Relaxed crystal structures

YVO4 (I41/a), relaxed in r2SCANh:
{"group": "I4_1/a", "origin": 2, "cell": {"a": 5.015, "c": 11.185}, "sites": [["Y", "4a", 0, 0.25, 0.125], ["V", "4b", 0, 0.25, 0.625], ["O", "16f", 0.1439, 0.003, 0.2948]]}

Y7BiV8O32 (I-4), relaxed in r2SCANh:
{"group": "I-4", "cell": {"a": 7.109, "c": 22.47}, "sites": [["Y", "2a", 0, 0, 0], ["Y", "2b", 0, 0, 0.5], ["Y", "2c", 0, 0.5, 0.25], ["Y", "8g", 0.2489, 0.2508, 0.1243], ["Bi", "2d", 0, 0.5, 0.75], ["V", "4e", 0, 0, 0.2502], ["V", "4f", 0, 0.5, 0], ["V", "8g", 0.2487, 0.7488, 0.1235], ["O", "8g", 0.0497, 0.1965, 0.4161], ["O", "8g", 0.051, 0.1948, 0.9156], ["O", "8g", 0.0523, 0.6999, 0.6631], ["O", "8g", 0.0531, 0.6932, 0.1642], ["O", "8g", 0.0535, 0.3014, 0.04], ["O", "8g", 0.0539, 0.302, 0.54], ["O", "8g", 0.0562, 0.8064, 0.7915], ["O", "8g", 0.0573, 0.8014, 0.2896]]}

Y7IrV8O32 (I-4), relaxed in r2SCANh:
{"group": "I-4", "cell": {"a": 7.08, "c": 22.199}, "sites": [["Y", "2a", 0, 0, 0], ["Y", "2b", 0, 0, 0.5], ["Y", "2c", 0, 0.5, 0.25], ["Y", "8g", 0.2478, 0.2499, 0.6261], ["Ir", "2d", 0, 0.5, 0.75], ["V", "4e", 0, 0, 0.2501], ["V", "4f", 0, 0.5, 0.5], ["V", "8g", 0.2472, 0.2503, 0.8728], ["O", "8g", 0.0482, 0.699, 0.1661], ["O", "8g", 0.0496, 0.6891, 0.6679], ["O", "8g", 0.0499, 0.8012, 0.2911], ["O", "8g", 0.0519, 0.1962, 0.9146], ["O", "8g", 0.052, 0.7979, 0.7896], ["O", "8g", 0.0556, 0.1939, 0.4136], ["O", "8g", 0.0555, 0.3009, 0.5403], ["O", "8g", 0.0559, 0.3021, 0.0404]]}

Y7V8WO32 (I-4), relaxed in r2SCANh:
{"group": "I-4", "cell": {"a": 7.051, "c": 21.987}, "sites": [["Y", "2a", 0, 0, 0], ["Y", "2b", 0, 0, 0.5], ["Y", "2c", 0, 0.5, 0.25], ["Y", "8g", 0.2448, 0.2469, 0.6282], ["V", "4e", 0, 0, 0.2493], ["V", "4f", 0, 0.5, 0.5002], ["V", "8g", 0.2436, 0.2512, 0.8698], ["W", "2d", 0, 0.5, 0.75], ["O", "8g", 0.0396, 0.7939, 0.2931], ["O", "8g", 0.043, 0.7198, 0.1691], ["O", "8g", 0.044, 0.679, 0.6705], ["O", "8g", 0.0513, 0.1989, 0.9131], ["O", "8g", 0.0528, 0.7629, 0.7835], ["O", "8g", 0.0565, 0.2996, 0.5405], ["O", "8g", 0.0568, 0.3022, 0.0409], ["O", "8g", 0.0622, 0.1955, 0.4124]]}

Y7V8TcO32 (I-4), relaxed in r2SCAN:
{"group": "I-4", "cell": {"a": 7.064, "c": 22.436}, "sites": [["Y", "2a", 0, 0, 0], ["Y", "2b", 0, 0, 0.5], ["Y", "2c", 0, 0.5, 0.25], ["Y", "8g", 0.2461, 0.2534, 0.6256], ["V", "4e", 0, 0, 0.2506], ["V", "4f", 0, 0.5, 0.0011], ["V", "8g", 0.2468, 0.7498, 0.1253], ["Tc", "2d", 0, 0.5, 0.75], ["O", "8g", 0.0449, 0.7069, 0.1681], ["O", "8g", 0.0483, 0.8032, 0.292], ["O", "8g", 0.0491, 0.1942, 0.9147], ["O", "8g", 0.0489, 0.1999, 0.4149], ["O", "8g", 0.0532, 0.3007, 0.5397], ["O", "8g", 0.0528, 0.6947, 0.6634], ["O", "8g", 0.0529, 0.781, 0.7838], ["O", "8g", 0.0537, 0.2992, 0.041]]}

Y7NbV8O32 (I-4), relaxed in r2SCAN:
{"group": "I-4", "cell": {"a": 7.065, "c": 22.218}, "sites": [["Y", "2a", 0, 0, 0], ["Y", "2b", 0, 0, 0.5], ["Y", "2c", 0, 0.5, 0.25], ["Y", "8g", 0.2459, 0.2495, 0.6272], ["Nb", "2d", 0, 0.5, 0.75], ["V", "4e", 0, 0, 0.2507], ["V", "4f", 0, 0.5, 0.0002], ["V", "8g", 0.2462, 0.2498, 0.8724], ["O", "8g", 0.0447, 0.7176, 0.1687], ["O", "8g", 0.0458, 0.7943, 0.2921], ["O", "8g", 0.0469, 0.6865, 0.667], ["O", "8g", 0.0494, 0.1972, 0.9141], ["O", "8g", 0.0529, 0.7604, 0.7825], ["O", "8g", 0.0554, 0.198, 0.4136], ["O", "8g", 0.0546, 0.2994, 0.5403], ["O", "8g", 0.0549, 0.3007, 0.041]]}

PrY7V8O32 (I-4), relaxed in r2SCAN:
{"group": "I-4", "cell": {"a": 7.135, "c": 22.562}, "sites": [["Pr", "2a", 0, 0, 0], ["Y", "2b", 0, 0, 0.5], ["Y", "2c", 0, 0.5, 0.25], ["Y", "2d", 0, 0.5, 0.75], ["Y", "8g", 0.2479, 0.2484, 0.3739], ["V", "4e", 0, 0, 0.2499], ["V", "4f", 0, 0.5, 0.0005], ["V", "8g", 0.2482, 0.2488, 0.6272], ["O", "8g", 0.0484, 0.3034, 0.6667], ["O", "8g", 0.0503, 0.3051, 0.1659], ["O", "8g", 0.0522, 0.798, 0.9125], ["O", "8g", 0.053, 0.1991, 0.2899], ["O", "8g", 0.0536, 0.1983, 0.7901], ["O", "8g", 0.054, 0.809, 0.4138], ["O", "8g", 0.0571, 0.6912, 0.0427], ["O", "8g", 0.0596, 0.6989, 0.5389]]}

Y7InV8O32 (I-4), relaxed in r2SCAN:
{"group": "I-4", "cell": {"a": 7.088, "c": 22.336}, "sites": [["Y", "2a", 0, 0, 0], ["Y", "2b", 0, 0, 0.5], ["Y", "2c", 0, 0.5, 0.25], ["Y", "8g", 0.2483, 0.2508, 0.6256], ["In", "2d", 0, 0.5, 0.75], ["V", "4e", 0, 0, 0.25], ["V", "4f", 0, 0.5, 0.0002], ["V", "8g", 0.2485, 0.2501, 0.8736], ["O", "8g", 0.048, 0.6998, 0.1665], ["O", "8g", 0.0497, 0.6925, 0.6664], ["O", "8g", 0.0503, 0.8017, 0.2911], ["O", "8g", 0.0509, 0.1957, 0.9147], ["O", "8g", 0.0529, 0.1959, 0.4143], ["O", "8g", 0.0526, 0.7939, 0.7885], ["O", "8g", 0.0548, 0.3004, 0.5402], ["O", "8g", 0.0552, 0.3007, 0.0404]]}

Y7V8AsO32 (I-4), relaxed in r2SCAN:
{"group": "I-4", "cell": {"a": 7.084, "c": 22.316}, "sites": [["Y", "2a", 0, 0, 0], ["Y", "2b", 0, 0, 0.5], ["Y", "2c", 0, 0.5, 0.25], ["Y", "8g", 0.2476, 0.2517, 0.6259], ["V", "4e", 0, 0, 0.2504], ["V", "4f", 0, 0.5, 0.0003], ["V", "8g", 0.2484, 0.25, 0.8734], ["As", "2d", 0, 0.5, 0.75], ["O", "8g", 0.0477, 0.7013, 0.1668], ["O", "8g", 0.0497, 0.6912, 0.6664], ["O", "8g", 0.0499, 0.8014, 0.2913], ["O", "8g", 0.0509, 0.1958, 0.9147], ["O", "8g", 0.0528, 0.1957, 0.4141], ["O", "8g", 0.0525, 0.7927, 0.788], ["O", "8g", 0.0548, 0.3003, 0.5401], ["O", "8g", 0.0552, 0.3008, 0.0406]]}

LaY7V8O32 (I-4), relaxed in r2SCANh:
{"group": "I-4", "cell": {"a": 7.122, "c": 22.564}, "sites": [["La", "2a", 0, 0, 0], ["Y", "2b", 0, 0, 0.5], ["Y", "2c", 0, 0.5, 0.25], ["Y", "2d", 0, 0.5, 0.75], ["Y", "8g", 0.2475, 0.2481, 0.3736], ["V", "4e", 0, 0, 0.2499], ["V", "4f", 0, 0.5, 0.001], ["V", "8g", 0.2478, 0.2485, 0.6277], ["O", "8g", 0.0484, 0.3033, 0.667], ["O", "8g", 0.0508, 0.3054, 0.166], ["O", "8g", 0.0528, 0.1986, 0.2897], ["O", "8g", 0.053, 0.7967, 0.9118], ["O", "8g", 0.0536, 0.1976, 0.7899], ["O", "8g", 0.0553, 0.8102, 0.4133], ["O", "8g", 0.0577, 0.6893, 0.0433], ["O", "8g", 0.0609, 0.6979, 0.5382]]}

Y7ScV8O32 (I-4), relaxed in r2SCANh:
{"group": "I-4", "cell": {"a": 7.061, "c": 22.224}, "sites": [["Y", "2a", 0, 0, 0], ["Y", "2b", 0, 0, 0.5], ["Y", "2c", 0, 0.5, 0.25], ["Y", "8g", 0.2474, 0.2519, 0.6262], ["Sc", "2d", 0, 0.5, 0.75], ["V", "4e", 0, 0, 0.25], ["V", "4f", 0, 0.5, 0.0003], ["V", "8g", 0.2479, 0.2511, 0.8727], ["O", "8g", 0.048, 0.7013, 0.1669], ["O", "8g", 0.0489, 0.8022, 0.2912], ["O", "8g", 0.05, 0.6887, 0.6676], ["O", "8g", 0.052, 0.1962, 0.9143], ["O", "8g", 0.0518, 0.792, 0.7875], ["O", "8g", 0.0543, 0.1947, 0.4135], ["O", "8g", 0.0553, 0.3008, 0.5401], ["O", "8g", 0.0559, 0.3015, 0.0406]]}

Y7RhV8O32 (I-4), relaxed in r2SCANh:
{"group": "I-4", "cell": {"a": 7.078, "c": 22.183}, "sites": [["Y", "2a", 0, 0, 0], ["Y", "2b", 0, 0, 0.5], ["Y", "2c", 0, 0.5, 0.25], ["Y", "8g", 0.2475, 0.2504, 0.6262], ["Rh", "2d", 0, 0.5, 0.75], ["V", "4e", 0, 0, 0.2501], ["V", "4f", 0, 0.5, 0], ["V", "8g", 0.2471, 0.2505, 0.8725], ["O", "8g", 0.048, 0.699, 0.1662], ["O", "8g", 0.0494, 0.6889, 0.6681], ["O", "8g", 0.0497, 0.8012, 0.2911], ["O", "8g", 0.0522, 0.1964, 0.9145], ["O", "8g", 0.0516, 0.798, 0.7896], ["O", "8g", 0.0559, 0.1936, 0.4134], ["O", "8g", 0.0557, 0.3008, 0.5402], ["O", "8g", 0.0561, 0.3021, 0.0405]]}

Y7V8MoO32 (C2), relaxed in r2SCANh:
{"group": "C2", "cell": {"a": 9.983, "b": 22.074, "c": 7.05, "beta": 134.91}, "sites": [["Y", "2a", 0, 0, 0], ["Y", "2a", 0, 0.4995, 0], ["Y", "2b", 0, 0.2483, 0.5], ["Y", "4c", 0.2458, 0.6267, 0.9977], ["Y", "4c", 0.249, 0.8724, 0.5033], ["V", "2a", 0, 0.2477, 0], ["V", "2a", 0, 0.7489, 0], ["V", "2b", 0, 0.4993, 0.5], ["V", "2b", 0, 0.9991, 0.5], ["V", "4c", 0.2454, 0.8702, 0.9962], ["V", "4c", 0.2476, 0.6281, 0.5018], ["Mo", "2b", 0, 0.755, 0.5], ["O", "4c", 0.042, 0.2905, 0.2385], ["O", "4c", 0.0461, 0.1666, 0.3387], ["O", "4c", 0.0478, 0.6695, 0.357], ["O", "4c", 0.0523, 0.9132, 0.8546], ["O", "4c", 0.0528, 0.7867, 0.2855], ["O", "4c", 0.056, 0.0398, 0.754], ["O", "4c", 0.0558, 0.5395, 0.7563], ["O", "4c", 0.0587, 0.4113, 0.8637], ["O", "4c", 0.1894, 0.8288, 0.7359], ["O", "4c", 0.1945, 0.5861, 0.252], ["O", "4c", 0.1978, 0.4585, 0.6416], ["O", "4c", 0.1995, 0.0853, 0.2508], ["O", "4c", 0.1997, 0.9586, 0.6443], ["O", "4c", 0.2084, 0.3317, 0.7519], ["O", "4c", 0.2075, 0.7089, 0.1576], ["O", "4c", 0.2143, 0.2113, 0.1672]]}

Y7V8SbO32 (I-4), relaxed in r2SCANh:
{"group": "I-4", "cell": {"a": 7.096, "c": 22.392}, "sites": [["Y", "2a", 0, 0, 0], ["Y", "2b", 0, 0, 0.5], ["Y", "2c", 0, 0.5, 0.25], ["Y", "8g", 0.2499, 0.25, 0.1249], ["V", "4e", 0, 0, 0.2495], ["V", "4f", 0, 0.5, 0.0001], ["V", "8g", 0.2492, 0.2502, 0.3754], ["Sb", "2d", 0, 0.5, 0.75], ["O", "8g", 0.0515, 0.3042, 0.3349], ["O", "8g", 0.051, 0.804, 0.0847], ["O", "8g", 0.0512, 0.8048, 0.5847], ["O", "8g", 0.0517, 0.3036, 0.8356], ["O", "8g", 0.0542, 0.6984, 0.9599], ["O", "8g", 0.0541, 0.6985, 0.4599], ["O", "8g", 0.0547, 0.1981, 0.7099], ["O", "8g", 0.0549, 0.1988, 0.2098]]}
